Relaxed structures from a DFT study of interstitial H in amorphous In-Ga-Zn oxide (In:Ga:Zn = 1:4:1)

They can include metastable forms and reference structures, such as a clean host or a free molecule. Learned potentials proposed many of the starting structures, and made any amorphous part.

A periodic cell (Ga48HIn12O102Zn12, charge +1), relaxed in r2SCAN:
175
Lattice="12.8 0 0 0 12.8 0 0 0 12.8" pbc="T T T"
O 8.534 0.002 0.01
O 4.729 4.486 0.117
O 7.439 4.614 0.155
O 5.506 12.745 0.228
O 0.011 3.966 0.309
Zn 11.928 5.739 0.264
O 11.108 10.771 0.298
O 8.52 9.855 0.351
Ga 5.561 1.755 0.458
O 11.82 1.267 0.629
O 9.582 2.998 0.607
O 2.551 6.113 0.586
Ga 1.761 10.757 0.569
In 7.057 11.345 0.615
Zn 1.573 7.748 1.038
Ga 2.737 0.907 1.202
O 10.294 5.615 1.21
Zn 8.815 1.353 1.294
O 10.814 8.376 1.33
Ga 4.336 8.818 1.342
Zn 1.354 4.705 1.426
O 7.885 6.87 1.52
O 6.897 2.203 1.645
Ga 9.878 10.015 1.639
O 2.597 9.294 1.66
O 2.915 11.955 1.651
O 4.252 1.783 1.823
O 5.765 9.962 1.764
Ga 7.129 4.104 1.927
In 4.188 5.46 1.869
O 0.276 6.505 1.859
Ga 10.119 4.01 2.052
Ga 9.602 7.171 2.114
O 1.529 1.878 2.207
O 4.962 7.321 2.177
Ga 12.501 1.781 2.271
O 0.549 11.157 2.376
Zn 6.794 8.062 2.521
O 7.159 12.101 2.614
O 11.596 3.296 2.933
O 2.579 4.421 2.905
O 5.685 4.518 3.008
O 8.809 8.886 2.954
O 10.144 11.31 2.96
O 9.374 1.21 3.149
O 8.572 4.135 3.071
In 5.678 0.958 3.206
Ga 2.133 11.54 3.269
Ga 12.335 7.012 3.443
Ga 11.903 11.472 3.456
Ga 6.083 10.672 3.583
O 12.117 0.608 3.68
O 10.518 6.647 3.735
O 0.088 8.673 3.974
Ga 8.476 12.5 3.967
In 2.596 2.47 4.055
O 4.935 12.014 4.132
O 6.181 8.893 4.192
Zn 2.238 5.636 4.434
O 3.062 7.369 4.414
O 2.809 10.276 4.41
Ga 10.648 1.279 4.525
Zn 8.316 2.852 4.496
O 2.196 0.164 4.572
O 7.242 1.17 4.628
O 4.644 2.306 4.598
Zn 12.263 4.109 4.562
Ga 1.871 8.735 4.595
Ga 8.784 9.419 4.71
Ga 5.222 4.224 4.8
O 0.318 5.89 4.752
O 7.677 10.955 4.865
O 0.883 2.902 5.138
O 12.621 11.152 5.147
O 10.16 2.781 5.427
In 4.918 7.811 5.379
O 10.444 9.818 5.373
O 9.702 0.008 5.535
O 3.426 4.43 5.492
O 5.851 5.93 5.546
Ga 9.902 6.706 5.487
O 8.437 7.805 5.684
O 6.761 3.555 5.764
Ga 12.167 9.275 5.758
Ga 0.862 12.523 5.84
In 3.735 11.622 5.851
O 9.109 5.155 6.101
In 6.009 1.592 6.323
O 1.093 8.671 6.313
O 11.364 7.409 6.387
O 5.274 10.28 6.412
Ga 7.28 5.215 6.488
O 11.948 4.423 6.6
Ga 12.698 6.156 6.823
Ga 6.97 11.065 6.844
O 12.769 0.883 6.895
Ga 0.239 2.729 6.902
Zn 10.282 11.04 6.907
O 4.354 0.477 7.006
O 1.923 11.502 7.005
Ga 10.084 3.745 7.056
O 7.282 0.057 7.168
Ga 9.022 0.688 7.198
Ga 2.863 4.658 7.227
O 1.758 6.146 7.248
O 3.818 8.187 7.17
O 8.515 10.077 7.249
Ga 8.051 8.334 7.469
Ga 2.093 7.963 7.702
O 11.948 10.004 7.717
O 8.724 2.435 7.793
O 6.321 7.86 7.764
O 1.724 3.34 7.892
Ga 5.098 9.283 8.091
O 10.2 12.51 8.182
O 11.621 2.575 8.332
O 4.361 4.874 8.268
O 7.319 5.329 8.323
Ga 0.872 10.702 8.291
O 5.774 2.302 8.436
H 4.853 4.034 8.386
O 10.148 4.816 8.633
O 9.204 7.506 8.618
O 6.33 10.615 8.622
O 12.581 7.016 8.658
Ga 4.433 0.967 8.755
In 11.069 8.402 8.8
Zn 5.683 6.32 8.866
In 11.878 0.579 9.046
O 1.719 9.237 9.019
Ga 7.462 2.308 9.257
Ga 8.783 5.822 9.352
O 0.57 12.021 9.516
O 2.965 1.637 9.64
Ga 11.404 3.925 9.576
Ga 1.53 3.162 9.757
O 4.551 8.778 9.789
O 0.264 4.588 9.938
O 7.787 0.627 9.985
Ga 6.755 11.75 9.954
O 5.027 12.622 10.062
Ga 0.537 6.389 10.235
O 2.289 6.916 10.392
O 8.468 11.063 10.488
O 7.712 3.525 10.607
O 0.411 1.917 10.681
O 5.544 5.778 10.718
O 10.469 9.02 10.724
Zn 1.584 0.12 10.926
O 2.746 3.928 10.943
In 2.691 8.982 10.899
O 10.934 0.206 11.019
O 10.71 3.312 11.136
Ga 9.134 12.7 11.079
Ga 3.662 2.394 11.217
O 9.084 5.765 11.162
O 7.418 8.181 11.204
Ga 5.715 8.872 11.214
Ga 8.779 9.48 11.339
O 5.462 2.443 11.542
O 5.992 10.704 11.54
Ga 6.153 4.257 11.623
In 3.603 5.802 11.592
O 12.295 6.916 11.633
Ga 4.476 11.961 11.722
O 3 10.916 11.751
Ga 9.067 3.989 11.896
Ga 12.127 2.589 12.116
O 3.025 0.956 12.183
O 4.347 8.271 12.326
In 11.799 8.878 12.33
Zn 7.878 6.67 12.432
O 1.061 9.165 12.41
O 0.785 12.14 12.526
Ga 11.79 12.356 12.58

A periodic cell (Ga48HIn12O102Zn12, charge +1), relaxed in HSE06:
175
Lattice="12.8 0 0 0 12.8 0 0 0 12.8" pbc="T T T"
O 8.508 0.014 0.003
O 4.724 4.495 0.121
O 7.431 4.611 0.155
O 5.491 12.731 0.221
O 0.015 3.974 0.319
Zn 11.93 5.749 0.275
O 11.108 10.777 0.291
O 8.52 9.887 0.359
Ga 5.55 1.734 0.461
O 11.841 1.27 0.619
O 9.572 3.003 0.602
O 2.567 6.12 0.585
Ga 1.775 10.755 0.556
In 7.05 11.354 0.625
Zn 1.58 7.753 1.024
Ga 2.73 0.907 1.202
O 10.301 5.619 1.227
Zn 8.79 1.364 1.291
O 10.805 8.385 1.318
Ga 4.345 8.82 1.333
Zn 1.363 4.728 1.426
O 7.897 6.888 1.51
O 6.877 2.2 1.644
O 2.609 9.3 1.64
Ga 9.881 10.02 1.639
O 2.895 11.959 1.651
O 4.251 1.76 1.827
O 5.771 9.961 1.768
Ga 7.118 4.091 1.921
In 4.196 5.463 1.864
O 0.284 6.519 1.867
Ga 10.113 4.009 2.046
Ga 9.605 7.18 2.114
O 1.527 1.871 2.218
O 4.96 7.321 2.164
Ga 12.498 1.78 2.269
O 0.543 11.153 2.391
Zn 6.795 8.067 2.519
O 7.136 12.11 2.618
O 11.584 3.286 2.933
O 2.594 4.424 2.903
O 5.683 4.523 3.008
O 8.811 8.885 2.959
O 10.152 11.294 2.968
O 9.348 1.2 3.147
O 8.563 4.119 3.056
In 5.656 0.954 3.217
Ga 2.122 11.544 3.269
Ga 12.34 7.005 3.454
Ga 11.902 11.473 3.467
Ga 6.074 10.669 3.587
O 12.096 0.611 3.671
O 10.522 6.663 3.735
In 2.59 2.473 4.048
O 0.093 8.662 3.99
Ga 8.445 12.51 3.976
O 4.93 12.011 4.137
O 6.151 8.892 4.194
Zn 2.237 5.636 4.431
O 3.052 7.376 4.418
O 2.8 10.286 4.411
Ga 10.626 1.276 4.507
Zn 8.307 2.853 4.494
O 2.187 0.159 4.575
O 7.216 1.177 4.625
O 4.624 2.314 4.595
Zn 12.273 4.092 4.565
Ga 1.87 8.747 4.596
O 0.316 5.873 4.748
Ga 8.797 9.428 4.707
Ga 5.217 4.226 4.797
O 7.671 10.948 4.854
O 0.9 2.903 5.148
O 12.61 11.155 5.161
O 10.151 2.771 5.427
In 4.907 7.789 5.358
O 10.45 9.805 5.386
O 9.682 0.016 5.523
O 3.433 4.454 5.501
O 5.86 5.933 5.541
Ga 9.907 6.716 5.483
O 8.449 7.815 5.688
O 6.748 3.555 5.764
Ga 12.169 9.264 5.764
Ga 0.867 12.513 5.847
In 3.733 11.625 5.851
O 9.111 5.162 6.095
In 6.003 1.594 6.324
O 1.105 8.691 6.316
O 11.382 7.396 6.372
O 5.27 10.303 6.432
Ga 7.283 5.212 6.48
O 11.952 4.408 6.61
Ga 12.691 6.144 6.843
Ga 6.967 11.072 6.848
O 12.792 0.882 6.902
Ga 0.253 2.721 6.911
Zn 10.285 11.027 6.915
O 4.358 0.48 7.002
Ga 10.082 3.749 7.043
O 1.929 11.495 7.008
O 7.284 0.063 7.15
Ga 9.022 0.688 7.189
Ga 2.861 4.669 7.229
O 3.845 8.176 7.158
O 8.507 10.081 7.238
O 1.751 6.157 7.262
Ga 8.063 8.338 7.468
Ga 2.118 7.974 7.68
O 11.951 9.985 7.736
O 8.734 2.429 7.793
O 6.344 7.864 7.799
O 1.725 3.357 7.901
Ga 5.117 9.28 8.087
O 10.21 12.516 8.161
O 11.649 2.558 8.349
O 4.369 4.862 8.256
O 7.339 5.335 8.311
Ga 0.879 10.693 8.292
O 5.782 2.293 8.429
H 4.85 4.021 8.372
O 10.152 4.793 8.63
O 9.228 7.509 8.607
O 6.343 10.619 8.624
O 12.551 6.997 8.675
Ga 4.437 0.965 8.75
In 11.078 8.406 8.833
Zn 5.699 6.298 8.869
In 11.875 0.567 9.039
O 1.73 9.225 9.012
Ga 7.467 2.298 9.251
Ga 8.804 5.826 9.334
O 0.567 12.023 9.501
O 2.975 1.639 9.635
Ga 11.408 3.909 9.576
Ga 1.525 3.171 9.762
O 4.55 8.806 9.786
O 0.258 4.591 9.949
O 7.798 0.619 9.974
Ga 6.767 11.75 9.952
O 5.036 12.623 10.056
Ga 0.531 6.392 10.246
O 2.28 6.916 10.423
O 8.476 11.065 10.492
O 7.698 3.498 10.616
O 0.422 1.928 10.695
O 5.528 5.758 10.718
O 10.468 9.02 10.741
Zn 1.572 0.129 10.926
O 2.749 3.924 10.938
In 2.697 8.979 10.895
O 10.932 0.199 11.014
O 10.717 3.317 11.142
O 9.068 5.746 11.145
Ga 9.132 12.7 11.086
Ga 3.654 2.387 11.215
O 7.42 8.197 11.219
Ga 5.72 8.885 11.205
Ga 8.78 9.493 11.355
O 6.005 10.711 11.536
O 5.443 2.444 11.562
Ga 6.146 4.249 11.631
In 3.596 5.785 11.59
O 12.297 6.93 11.643
O 3.007 10.912 11.74
Ga 4.487 11.946 11.704
Ga 9.058 3.977 11.882
Ga 12.139 2.603 12.119
O 3.008 0.97 12.189
O 4.356 8.293 12.317
In 11.803 8.889 12.338
Zn 7.881 6.664 12.425
O 1.061 9.17 12.4
O 0.784 12.123 12.516
Ga 11.795 12.357 12.573

A periodic cell (Ga48In12O102Zn12), relaxed in r2SCAN:
174
Lattice="12.8 0 0 0 12.8 0 0 0 12.8" pbc="T T T"
O 4.727 4.386 0.088
O 7.448 4.585 0.16
O 5.51 12.751 0.212
O 0.013 3.926 0.339
Zn 11.946 5.707 0.261
O 8.524 9.856 0.338
O 11.115 10.76 0.282
Ga 5.543 1.768 0.44
O 2.594 6.071 0.497
O 11.822 1.258 0.602
O 9.588 2.984 0.597
Ga 1.761 10.739 0.557
In 7.056 11.344 0.599
Zn 1.622 7.707 0.961
Ga 2.735 0.886 1.172
O 10.301 5.596 1.197
Zn 8.803 1.347 1.273
O 10.821 8.369 1.322
Ga 4.348 8.817 1.316
Zn 1.4 4.699 1.396
O 7.883 6.876 1.472
O 6.886 2.191 1.635
O 2.601 9.27 1.635
Ga 9.88 10.007 1.625
O 2.916 11.938 1.636
O 4.24 1.766 1.811
In 4.202 5.439 1.804
O 0.307 6.493 1.816
O 5.773 9.961 1.754
Ga 7.121 4.089 1.927
Ga 10.114 3.996 2.043
Ga 9.598 7.158 2.076
O 4.973 7.304 2.123
Ga 12.505 1.786 2.236
O 1.534 1.872 2.175
O 0.549 11.148 2.365
Zn 6.795 8.05 2.5
O 7.164 12.1 2.595
O 11.578 3.27 2.936
O 2.604 4.428 2.918
O 8.811 8.875 2.934
O 10.146 11.314 2.934
O 5.679 4.519 3.001
O 9.368 1.21 3.124
O 8.57 4.127 3.064
In 5.678 0.951 3.192
Ga 2.132 11.535 3.257
Ga 12.356 7.003 3.399
Ga 11.903 11.476 3.443
O 12.12 0.61 3.645
Ga 6.092 10.663 3.572
O 10.53 6.643 3.7
O 0.108 8.66 3.946
Ga 8.487 12.492 3.943
In 2.604 2.458 4.026
O 4.937 12.004 4.109
O 6.179 8.878 4.172
O 3.083 7.355 4.408
O 2.818 10.27 4.388
Ga 10.653 1.291 4.483
Zn 8.31 2.848 4.496
Zn 12.289 4.111 4.532
Zn 2.269 5.609 4.505
O 2.2 0.161 4.55
O 7.242 1.158 4.612
O 4.642 2.311 4.578
Ga 1.891 8.72 4.577
O 0.325 5.88 4.704
Ga 8.794 9.404 4.692
Ga 5.213 4.224 4.806
O 7.692 10.943 4.834
O 0.895 2.894 5.109
O 12.623 11.168 5.135
O 10.463 9.818 5.322
O 10.146 2.761 5.421
In 4.939 7.796 5.389
O 9.725 0.001 5.498
O 5.875 5.922 5.538
Ga 9.911 6.69 5.452
O 3.473 4.458 5.601
O 6.771 3.544 5.743
O 8.448 7.789 5.656
Ga 12.175 9.266 5.723
In 3.748 11.602 5.838
Ga 0.877 12.528 5.832
O 9.122 5.144 6.088
In 6.022 1.58 6.317
O 1.099 8.718 6.289
O 11.367 7.407 6.354
O 5.315 10.301 6.396
Ga 7.293 5.195 6.483
O 11.949 4.418 6.567
Ga 12.684 6.151 6.811
Ga 7.006 11.055 6.832
O 0.014 0.903 6.898
Ga 0.281 2.753 6.889
Zn 10.303 11.037 6.869
O 4.355 0.464 6.977
Ga 10.103 3.731 7.049
O 1.932 11.499 6.992
O 7.323 0.038 7.139
O 3.794 8.293 7.105
Ga 9.052 0.688 7.165
O 1.721 6.188 7.166
O 8.545 10.046 7.204
Ga 2.95 4.753 7.371
Ga 8.034 8.311 7.443
O 6.302 7.835 7.717
Ga 2.099 7.963 7.664
O 11.94 9.994 7.694
O 8.749 2.425 7.784
O 1.725 3.388 7.894
Ga 5.116 9.278 8.069
O 10.235 12.51 8.145
O 11.623 2.588 8.309
O 7.315 5.319 8.313
Ga 0.872 10.681 8.262
O 5.836 2.212 8.399
O 10.145 4.815 8.623
O 9.19 7.499 8.601
O 6.382 10.581 8.613
Ga 4.451 0.97 8.726
O 4.031 5.184 8.695
O 12.53 6.981 8.659
Zn 5.61 6.19 8.835
In 11.052 8.401 8.779
In 11.903 0.589 9.028
O 1.695 9.21 9.002
Ga 7.479 2.288 9.244
Ga 8.771 5.817 9.343
O 0.573 11.997 9.496
O 2.978 1.633 9.612
Ga 11.407 3.93 9.564
Ga 1.539 3.155 9.74
O 4.541 8.816 9.764
Ga 6.764 11.743 9.938
O 7.803 0.609 9.978
O 0.263 4.581 9.958
O 5.024 12.595 10.026
Ga 0.515 6.389 10.233
O 2.243 6.937 10.45
O 8.485 11.053 10.469
O 0.407 1.89 10.645
O 7.736 3.497 10.602
O 10.475 9.015 10.71
O 5.678 5.839 10.823
Zn 1.601 0.074 10.906
In 2.695 8.983 10.881
O 10.945 0.191 10.998
O 10.724 3.316 11.13
O 2.653 3.845 11.059
Ga 9.146 12.686 11.066
Ga 3.676 2.366 11.191
O 9.068 5.761 11.153
O 7.419 8.2 11.174
Ga 5.717 8.883 11.177
Ga 8.786 9.476 11.327
In 3.625 5.709 11.43
O 5.481 2.401 11.493
O 6.003 10.715 11.524
Ga 6.178 4.222 11.611
O 12.264 6.898 11.632
O 2.989 10.928 11.719
Ga 4.478 11.968 11.701
Ga 9.08 3.99 11.892
Ga 12.147 2.578 12.089
O 3.049 0.915 12.155
O 4.353 8.326 12.301
In 11.799 8.861 12.319
Zn 7.78 6.647 12.375
O 1.057 9.162 12.392
O 0.791 12.138 12.524
Ga 11.794 12.346 12.562
O 8.546 12.788 12.797

A periodic cell (Ga48HIn12O102Zn12, charge -1), relaxed in r2SCAN:
175
Lattice="12.8 0 0 0 12.8 0 0 0 12.8" pbc="T T T"
O 8.578 0.023 0.015
O 7.59 4.635 0.189
O 5.491 0.117 0.346
Zn 11.956 5.672 0.297
O 2.722 5.858 0.3
O 8.492 9.934 0.342
O 11.107 10.757 0.258
O 0.04 3.906 0.373
Ga 5.275 2.019 0.482
O 5.143 4.011 0.533
Ga 1.8 10.699 0.478
O 11.818 1.232 0.596
O 9.644 2.971 0.61
In 7.024 11.464 0.606
Zn 1.733 7.586 0.782
Ga 2.663 0.852 1.101
Zn 8.679 1.415 1.288
O 10.325 5.585 1.261
O 10.817 8.382 1.32
Ga 4.346 8.849 1.309
Zn 1.457 4.64 1.382
O 7.902 6.96 1.426
O 2.568 9.192 1.591
Ga 9.863 10.032 1.612
O 2.879 11.896 1.6
O 6.789 2.163 1.698
O 5.772 9.988 1.736
In 4.227 5.415 1.797
O 0.402 6.479 1.779
Ga 6.963 4.057 1.899
O 4.063 1.74 2.006
O 1.458 1.858 2.111
Ga 10.027 3.988 2.098
Ga 9.601 7.174 2.081
O 4.962 7.298 2.064
Ga 12.443 1.784 2.237
O 0.485 11.162 2.343
Zn 6.782 8.066 2.463
O 7.179 12.093 2.639
O 2.627 4.435 2.921
O 8.818 8.891 2.938
O 10.128 11.303 2.946
O 11.516 3.251 2.99
O 9.302 1.237 3.147
O 8.459 4.107 3.062
O 5.664 4.6 3.144
In 5.665 0.974 3.223
Ga 2.073 11.518 3.203
Ga 12.387 6.993 3.351
Ga 11.867 11.498 3.44
Ga 6.11 10.668 3.55
O 12.079 0.631 3.672
O 10.548 6.673 3.706
In 2.66 2.387 3.884
O 0.096 8.653 3.934
Ga 8.418 12.555 4.019
O 6.176 8.878 4.132
O 4.921 11.985 4.052
O 2.79 10.245 4.314
O 3.107 7.35 4.43
O 2.184 0.145 4.483
Ga 10.603 1.342 4.48
Zn 8.209 2.863 4.536
Zn 12.38 4.103 4.501
Zn 2.305 5.583 4.535
Ga 1.881 8.69 4.539
O 7.165 1.17 4.712
O 4.624 2.332 4.713
O 0.356 5.888 4.675
Ga 8.802 9.451 4.673
Ga 5.22 4.259 4.917
O 7.683 10.962 4.893
O 1.023 2.937 5.09
O 12.604 11.173 5.12
In 4.966 7.822 5.407
O 10.437 9.834 5.396
O 9.699 0.031 5.513
O 10.062 2.76 5.477
Ga 9.918 6.736 5.458
O 5.933 5.978 5.637
O 3.536 4.595 5.722
O 8.469 7.858 5.684
Ga 12.173 9.287 5.715
In 3.745 11.532 5.728
Ga 0.858 12.556 5.771
O 6.743 3.554 5.895
O 9.15 5.196 6.145
O 11.398 7.423 6.346
O 1.11 8.749 6.265
O 5.351 10.274 6.363
In 5.885 1.62 6.524
O 11.999 4.4 6.543
Ga 7.326 5.217 6.569
Ga 12.675 6.151 6.822
O 0.04 0.946 6.852
Ga 0.395 2.775 6.877
Ga 6.978 11.138 6.87
Zn 10.267 11.062 6.921
O 1.908 11.532 6.938
O 4.357 0.276 7.015
Ga 10.148 3.76 7.075
O 3.809 8.346 7.111
O 7.31 0.131 7.199
Ga 9.046 0.768 7.166
O 1.7 6.225 7.2
O 8.496 10.136 7.348
Ga 2.971 4.842 7.464
Ga 8.075 8.368 7.473
Ga 2.113 8 7.636
O 11.943 10.008 7.698
O 8.774 2.489 7.842
O 6.348 7.937 7.809
O 1.817 3.408 7.929
Ga 5.111 9.354 8.086
O 10.24 12.578 8.136
Ga 0.877 10.703 8.248
O 11.734 2.609 8.338
O 7.362 5.394 8.395
O 5.764 2.407 8.629
O 9.244 7.51 8.587
O 6.192 10.829 8.626
O 10.26 4.824 8.659
O 12.455 6.899 8.697
Ga 3.734 12.583 8.668
O 4.019 5.502 8.756
In 11.084 8.427 8.809
Zn 5.717 6.343 8.943
H 3.366 11.106 8.919
In 11.927 0.604 9.021
O 1.644 9.192 8.991
Ga 7.514 2.387 9.297
O 2.85 1.264 9.414
Ga 8.876 5.823 9.378
O 0.58 12.01 9.485
Ga 11.568 3.952 9.588
Ga 1.713 2.972 9.777
O 4.599 8.781 9.771
O 7.825 0.694 10.006
Ga 6.725 11.898 9.988
O 5.007 0.09 10.132
Ga 4.491 2.089 10.078
O 0.461 4.532 10.053
Ga 0.504 6.377 10.254
O 2.208 6.975 10.468
O 8.456 11.115 10.459
O 3.251 3.521 10.614
O 7.891 3.62 10.593
O 0.453 1.887 10.701
O 10.474 9.054 10.725
In 2.741 9.017 10.839
Zn 1.659 0.155 10.924
O 10.958 0.215 10.988
In 3.582 5.543 11.04
O 5.672 5.757 10.968
Ga 9.155 12.731 11.08
O 10.82 3.405 11.157
O 9.165 5.861 11.186
O 7.402 8.284 11.169
Ga 5.723 9.036 11.219
Ga 8.784 9.551 11.338
O 5.677 2.413 11.471
O 5.97 10.88 11.532
Ga 6.3 4.169 11.689
O 12.259 6.87 11.665
O 3.049 10.924 11.735
Ga 4.399 12.192 11.841
Ga 9.182 4.072 11.939
O 3.142 0.906 12.143
Ga 12.171 2.567 12.118
Zn 7.788 6.697 12.342
O 4.371 8.428 12.3
In 11.809 8.853 12.328
O 1.075 9.128 12.324
O 0.802 12.108 12.48
Ga 11.809 12.333 12.541

A periodic cell (Ga48HIn12O102Zn12, charge -1), relaxed in HSE06:
175
Lattice="12.8 0 0 0 12.8 0 0 0 12.8" pbc="T T T"
O 8.555 0.033 0.007
O 7.601 4.633 0.183
O 5.483 0.108 0.342
Zn 11.957 5.683 0.309
O 2.747 5.855 0.302
O 8.495 9.963 0.35
O 11.109 10.762 0.252
O 0.05 3.917 0.37
Ga 5.282 2.006 0.492
Ga 1.818 10.695 0.462
O 11.84 1.234 0.584
O 9.642 2.97 0.602
O 5.186 4.011 0.575
In 7.017 11.471 0.615
Zn 1.74 7.59 0.773
Ga 2.665 0.847 1.102
Zn 8.669 1.419 1.287
O 10.333 5.591 1.281
O 10.808 8.39 1.307
Ga 4.357 8.846 1.296
Zn 1.468 4.661 1.372
O 7.916 6.975 1.42
O 2.583 9.195 1.569
Ga 9.868 10.035 1.61
O 2.866 11.897 1.599
O 6.779 2.15 1.71
O 5.776 9.984 1.738
In 4.236 5.414 1.802
O 0.409 6.493 1.782
Ga 6.941 4.047 1.887
O 4.065 1.73 1.999
O 1.459 1.845 2.119
Ga 10.019 3.987 2.087
Ga 9.606 7.183 2.085
O 4.961 7.294 2.053
Ga 12.442 1.781 2.234
O 0.484 11.159 2.359
Zn 6.783 8.068 2.463
O 7.158 12.094 2.647
O 2.638 4.432 2.914
O 8.819 8.888 2.944
O 11.509 3.245 2.977
O 8.446 4.09 3.04
O 10.142 11.278 2.955
O 9.278 1.222 3.15
In 5.644 0.97 3.231
O 5.666 4.611 3.155
Ga 2.07 11.52 3.203
Ga 12.393 6.985 3.361
Ga 11.871 11.498 3.448
Ga 6.1 10.663 3.552
O 12.057 0.633 3.662
O 10.552 6.689 3.708
In 2.648 2.387 3.882
O 0.101 8.641 3.949
Ga 8.378 12.568 4.036
O 6.145 8.877 4.134
O 4.916 11.982 4.057
O 2.786 10.253 4.316
O 3.094 7.353 4.43
O 2.175 0.141 4.483
Ga 10.581 1.334 4.468
Zn 8.199 2.863 4.525
Zn 12.376 4.084 4.504
Zn 2.298 5.578 4.526
Ga 1.882 8.7 4.543
O 7.136 1.179 4.71
O 4.603 2.339 4.708
O 0.352 5.864 4.66
Ga 8.817 9.464 4.669
Ga 5.211 4.26 4.918
O 7.677 10.956 4.888
O 1.028 2.934 5.095
O 12.592 11.176 5.133
In 4.95 7.799 5.384
O 10.443 9.821 5.417
O 9.673 0.042 5.509
O 10.061 2.763 5.463
Ga 9.922 6.747 5.457
O 5.934 5.98 5.643
O 3.538 4.613 5.729
O 8.481 7.87 5.686
Ga 12.178 9.279 5.721
In 3.745 11.534 5.729
Ga 0.863 12.546 5.776
O 6.729 3.554 5.897
O 9.149 5.204 6.137
O 11.414 7.409 6.336
O 1.12 8.766 6.268
O 5.345 10.292 6.378
In 5.877 1.623 6.524
O 12.002 4.389 6.556
Ga 7.326 5.214 6.561
O 0.057 0.942 6.852
Ga 0.404 2.765 6.881
Ga 12.663 6.14 6.853
Zn 10.27 11.048 6.936
Ga 6.971 11.144 6.877
O 1.913 11.52 6.932
O 4.354 0.284 7.006
Ga 10.141 3.762 7.058
O 3.834 8.328 7.1
O 7.304 0.138 7.182
Ga 9.041 0.762 7.165
O 1.686 6.238 7.211
O 8.487 10.143 7.343
Ga 2.96 4.854 7.463
Ga 8.085 8.374 7.471
Ga 2.132 8.009 7.619
O 11.95 9.992 7.721
O 8.779 2.481 7.836
O 6.371 7.941 7.844
O 1.814 3.419 7.932
Ga 5.126 9.348 8.081
O 10.247 12.582 8.12
Ga 0.89 10.699 8.25
O 11.755 2.589 8.348
O 7.378 5.398 8.384
O 5.768 2.401 8.631
O 9.268 7.518 8.574
O 6.194 10.836 8.629
O 10.262 4.803 8.65
O 12.437 6.898 8.715
Ga 3.747 12.602 8.666
O 4.009 5.515 8.751
In 11.093 8.435 8.842
Zn 5.724 6.321 8.94
H 3.348 11.13 8.923
In 11.921 0.593 9.015
O 1.668 9.19 8.982
Ga 7.517 2.373 9.29
O 2.863 1.281 9.411
Ga 8.896 5.832 9.354
O 0.579 12.019 9.468
Ga 11.569 3.934 9.583
Ga 1.713 2.981 9.778
O 4.597 8.81 9.769
O 7.83 0.683 9.997
O 0.451 4.536 10.047
Ga 6.727 11.894 9.994
O 5.01 0.093 10.133
Ga 4.489 2.099 10.078
Ga 0.497 6.377 10.266
O 2.2 6.973 10.494
O 8.459 11.114 10.464
O 3.248 3.535 10.607
O 7.877 3.583 10.605
O 0.464 1.9 10.71
O 10.474 9.052 10.743
In 2.749 9.015 10.835
Zn 1.649 0.164 10.923
O 10.954 0.205 10.982
In 3.578 5.546 11.03
O 5.654 5.729 10.965
Ga 9.151 12.727 11.085
O 10.826 3.404 11.157
O 9.155 5.838 11.162
O 7.405 8.296 11.188
Ga 5.727 9.048 11.211
Ga 8.784 9.56 11.354
O 5.645 2.425 11.489
O 5.98 10.887 11.534
Ga 6.304 4.163 11.699
O 12.261 6.883 11.675
O 3.062 10.915 11.732
Ga 4.397 12.195 11.832
Ga 9.175 4.054 11.922
O 3.132 0.894 12.144
Ga 12.183 2.58 12.12
Zn 7.811 6.693 12.341
O 4.381 8.435 12.289
In 11.816 8.864 12.337
O 1.077 9.13 12.314
O 0.801 12.089 12.469
Ga 11.816 12.333 12.532
